Relaxed surfaces of MnPt2Al2Zn2 (R-3m)

Miller indices refer to the conventional cell with roughly a = 4.3 Å, c = 20.2 Å. A slab's termination, or an adsorbate's site, needn't be the most stable one. Unless it was free, the lattice is the bulk crystal's, which may come from another functional.

A (01-15) slab (12 Al, 6 Mn, 12 Pt and 12 Zn atoms), relaxed in RPBE:
42
Lattice="4.3294 0 0 0 18.5635 0 0 0 21.7813" pbc="T T F"
Zn 0 2.071 7.49
Zn 2.165 11.353 7.49
Pt 2.165 3.564 7.644
Al 0 4.915 7.555
Pt 0 12.846 7.644
Al 2.165 14.197 7.555
Zn 2.165 8.405 8.044
Zn 0 17.687 8.044
Mn 2.165 0.662 8.192
Mn 0 9.944 8.192
Pt 0 7.147 8.806
Pt 2.165 16.429 8.806
Al 2.165 5.621 9.126
Al 0 14.903 9.126
Al 2.165 2.728 9.985
Al 0 12.01 9.985
Pt 0 1.235 10.153
Pt 2.165 10.517 10.153
Zn 0 9.166 10.701
Zn 2.165 18.448 10.701
Mn 2.165 7.573 10.891
Mn 0 16.855 10.891
Zn 0 5.98 11.08
Zn 2.165 15.262 11.08
Pt 2.165 4.629 11.628
Pt 0 13.91 11.628
Al 0 3.136 11.796
Al 2.165 12.418 11.796
Al 0 0.243 12.656
Al 2.165 9.525 12.656
Pt 0 7.999 12.975
Pt 2.165 17.28 12.975
Mn 0 5.202 13.589
Mn 2.165 14.484 13.589
Zn 2.165 6.74 13.737
Zn 0 16.022 13.737
Pt 0 2.3 14.137
Pt 2.165 11.581 14.137
Al 2.165 0.949 14.226
Al 0 10.23 14.226
Zn 2.165 3.793 14.291
Zn 0 13.074 14.291

A (01-15) slab with H added as an adsorbate (24 Al, 1 H, 12 Mn, 24 Pt and 24 Zn atoms, net moment 0.5 μB), relaxed in RPBE with the first 48 atoms held:
85
Lattice="8.6588 0 0 0 18.5635 0 0 0 21.7813" pbc="T T F"
Zn 0 2.071 6.24
Zn 4.329 2.071 6.24
Zn 2.165 11.353 6.24
Zn 6.494 11.353 6.24
Al 0 4.915 6.305
Al 4.329 4.915 6.305
Al 2.165 14.197 6.305
Al 6.494 14.197 6.305
Pt 2.165 3.564 6.394
Pt 6.494 3.564 6.394
Pt 0 12.846 6.394
Pt 4.329 12.846 6.394
Zn 2.165 8.405 6.794
Zn 6.494 8.405 6.794
Zn 0 17.687 6.794
Zn 4.329 17.687 6.794
Mn 2.165 0.662 6.942
Mn 6.494 0.662 6.942
Mn 0 9.944 6.942
Mn 4.329 9.944 6.942
Pt 0 7.147 7.556
Pt 4.329 7.147 7.556
Pt 2.165 16.429 7.556
Pt 6.494 16.429 7.556
Al 2.165 5.621 7.876
Al 6.494 5.621 7.876
Al 0 14.903 7.876
Al 4.329 14.903 7.876
Al 2.165 2.728 8.735
Al 6.494 2.728 8.735
Al 0 12.01 8.735
Al 4.329 12.01 8.735
Pt 0 1.235 8.903
Pt 4.329 1.235 8.903
Pt 2.165 10.517 8.903
Pt 6.494 10.517 8.903
Zn 0 9.166 9.451
Zn 4.329 9.166 9.451
Zn 2.165 18.448 9.451
Zn 6.494 18.448 9.451
Mn 2.165 7.573 9.641
Mn 6.494 7.573 9.641
Mn 0 16.855 9.641
Mn 4.329 16.855 9.641
Zn 0 5.98 9.83
Zn 4.329 5.98 9.83
Zn 2.165 15.262 9.83
Zn 6.494 15.262 9.83
Pt 2.165 4.631 10.38
Pt 6.493 4.631 10.38
Pt 0 13.913 10.352
Pt 4.329 13.916 10.357
Al 4.329 3.144 10.54
Al 0 3.156 10.531
Al 2.164 12.431 10.559
Al 6.495 12.431 10.559
Al 0 0.3 11.362
Al 4.329 0.265 11.392
Al 2.162 9.516 11.39
Al 6.497 9.516 11.39
Pt 0 7.985 11.727
Pt 4.329 7.971 11.711
Pt 2.195 17.302 11.725
Pt 6.464 17.302 11.725
Mn 0 5.208 12.345
Mn 4.329 5.204 12.343
Mn 2.024 14.534 12.404
Mn 6.635 14.534 12.404
Zn 2.164 6.736 12.498
Zn 6.495 6.736 12.498
Zn 4.329 15.958 12.453
Zn 0 16.351 12.625
Pt 0 2.324 12.877
Pt 4.329 2.312 12.884
Pt 2.19 11.541 12.887
Pt 6.469 11.541 12.887
Al 2.161 0.969 12.973
Al 6.497 0.969 12.973
Al 0 10.169 13.011
Al 4.329 10.184 12.963
Zn 0 12.872 13.029
Zn 4.329 13.089 12.961
Zn 2.166 3.807 13.055
Zn 6.493 3.807 13.055
H 0 14.718 13.366

A (01-15) slab with H added as an adsorbate (24 Al, 1 H, 12 Mn, 24 Pt and 24 Zn atoms, net moment 7.4 μB), relaxed in RPBE with the first 48 atoms held:
85
Lattice="8.6588 0 0 0 18.5635 0 0 0 21.7813" pbc="T T F"
Zn 0 2.071 6.24
Zn 4.329 2.071 6.24
Zn 2.165 11.353 6.24
Zn 6.494 11.353 6.24
Al 0 4.915 6.305
Al 4.329 4.915 6.305
Al 2.165 14.197 6.305
Al 6.494 14.197 6.305
Pt 2.165 3.564 6.394
Pt 6.494 3.564 6.394
Pt 0 12.846 6.394
Pt 4.329 12.846 6.394
Zn 2.165 8.405 6.794
Zn 6.494 8.405 6.794
Zn 0 17.687 6.794
Zn 4.329 17.687 6.794
Mn 2.165 0.662 6.942
Mn 6.494 0.662 6.942
Mn 0 9.944 6.942
Mn 4.329 9.944 6.942
Pt 0 7.147 7.556
Pt 4.329 7.147 7.556
Pt 2.165 16.429 7.556
Pt 6.494 16.429 7.556
Al 2.165 5.621 7.876
Al 6.494 5.621 7.876
Al 0 14.903 7.876
Al 4.329 14.903 7.876
Al 2.165 2.728 8.735
Al 6.494 2.728 8.735
Al 0 12.01 8.735
Al 4.329 12.01 8.735
Pt 0 1.235 8.903
Pt 4.329 1.235 8.903
Pt 2.165 10.517 8.903
Pt 6.494 10.517 8.903
Zn 0 9.166 9.451
Zn 4.329 9.166 9.451
Zn 2.165 18.448 9.451
Zn 6.494 18.448 9.451
Mn 2.165 7.573 9.641
Mn 6.494 7.573 9.641
Mn 0 16.855 9.641
Mn 4.329 16.855 9.641
Zn 0 5.98 9.83
Zn 4.329 5.98 9.83
Zn 2.165 15.262 9.83
Zn 6.494 15.262 9.83
Pt 0.007 13.926 10.321
Pt 2.166 4.64 10.37
Pt 6.495 4.636 10.37
Pt 4.303 13.917 10.374
Al 4.329 3.154 10.524
Al 0.001 3.175 10.561
Al 2.149 12.397 10.561
Al 6.501 12.476 10.641
Al 0.052 0.395 11.24
Al 4.32 0.284 11.416
Al 2.196 9.502 11.381
Al 6.525 9.489 11.36
Pt 0.031 7.965 11.722
Pt 4.355 7.953 11.713
Pt 2.143 17.331 11.786
Pt 6.56 17.444 11.774
Mn 4.345 5.195 12.336
Mn 8.592 15.808 12.268
Zn 4.453 15.967 12.271
Mn 0.021 5.194 12.353
Mn 2.213 14.444 12.381
Zn 2.188 6.721 12.506
Zn 6.52 6.713 12.494
Zn 4.452 12.938 12.817
Zn 8.637 12.896 12.776
Pt 0.02 2.293 12.94
Pt 4.329 2.355 12.888
Pt 6.536 11.372 12.934
Pt 2.222 11.485 12.9
Zn 6.52 3.821 13.045
Al 4.347 10.091 13.042
Al 2.2 0.988 13.063
Al 6.473 1.049 13.06
Zn 2.165 3.818 13.056
Al 0.078 10.108 13.055
H 0.792 14.64 13.438
Zn 8.62 18.052 13.699

A (01-15) slab (24 Al, 12 Mn, 24 Pt and 24 Zn atoms), relaxed in RPBE with the first 48 atoms held:
84
Lattice="8.6588 0 0 0 18.5635 0 0 0 21.7813" pbc="T T F"
Zn 0 2.071 6.24
Zn 4.329 2.071 6.24
Zn 2.165 11.353 6.24
Zn 6.494 11.353 6.24
Al 0 4.915 6.305
Al 4.329 4.915 6.305
Al 2.165 14.197 6.305
Al 6.494 14.197 6.305
Pt 2.165 3.564 6.394
Pt 6.494 3.564 6.394
Pt 0 12.846 6.394
Pt 4.329 12.846 6.394
Zn 2.165 8.405 6.794
Zn 6.494 8.405 6.794
Zn 0 17.687 6.794
Zn 4.329 17.687 6.794
Mn 2.165 0.662 6.942
Mn 6.494 0.662 6.942
Mn 0 9.944 6.942
Mn 4.329 9.944 6.942
Pt 0 7.147 7.556
Pt 4.329 7.147 7.556
Pt 2.165 16.429 7.556
Pt 6.494 16.429 7.556
Al 2.165 5.621 7.876
Al 6.494 5.621 7.876
Al 0 14.903 7.876
Al 4.329 14.903 7.876
Al 2.165 2.728 8.735
Al 6.494 2.728 8.735
Al 0 12.01 8.735
Al 4.329 12.01 8.735
Pt 0 1.235 8.903
Pt 4.329 1.235 8.903
Pt 2.165 10.517 8.903
Pt 6.494 10.517 8.903
Zn 0 9.166 9.451
Zn 4.329 9.166 9.451
Zn 2.165 18.448 9.451
Zn 6.494 18.448 9.451
Mn 2.165 7.573 9.641
Mn 6.494 7.573 9.641
Mn 0 16.855 9.641
Mn 4.329 16.855 9.641
Zn 0 5.98 9.83
Zn 4.329 5.98 9.83
Zn 2.165 15.262 9.83
Zn 6.494 15.262 9.83
Pt 2.165 4.631 10.381
Pt 6.494 4.631 10.381
Pt 0 13.911 10.383
Pt 4.329 13.913 10.382
Al 0 3.142 10.544
Al 4.329 3.141 10.544
Al 2.165 12.422 10.544
Al 6.494 12.422 10.544
Al 0 0.247 11.398
Al 4.329 0.247 11.399
Al 2.165 9.529 11.398
Al 6.494 9.529 11.398
Pt 0 7.996 11.725
Pt 4.329 7.996 11.725
Pt 2.164 17.278 11.725
Pt 6.494 17.278 11.725
Mn 0 5.207 12.343
Mn 4.329 5.207 12.342
Mn 2.165 14.489 12.34
Mn 6.494 14.489 12.34
Zn 2.165 6.744 12.498
Zn 6.494 6.744 12.498
Zn 0 16.026 12.502
Zn 4.329 16.026 12.502
Pt 0 2.297 12.885
Pt 4.329 2.297 12.886
Pt 2.165 11.579 12.885
Pt 6.494 11.579 12.885
Al 2.165 0.947 12.978
Al 6.494 0.947 12.978
Zn 2.165 3.788 13.038
Zn 6.494 3.788 13.038
Al 0 10.228 12.978
Al 4.329 10.228 12.977
Zn 0 13.07 13.041
Zn 4.329 13.07 13.041
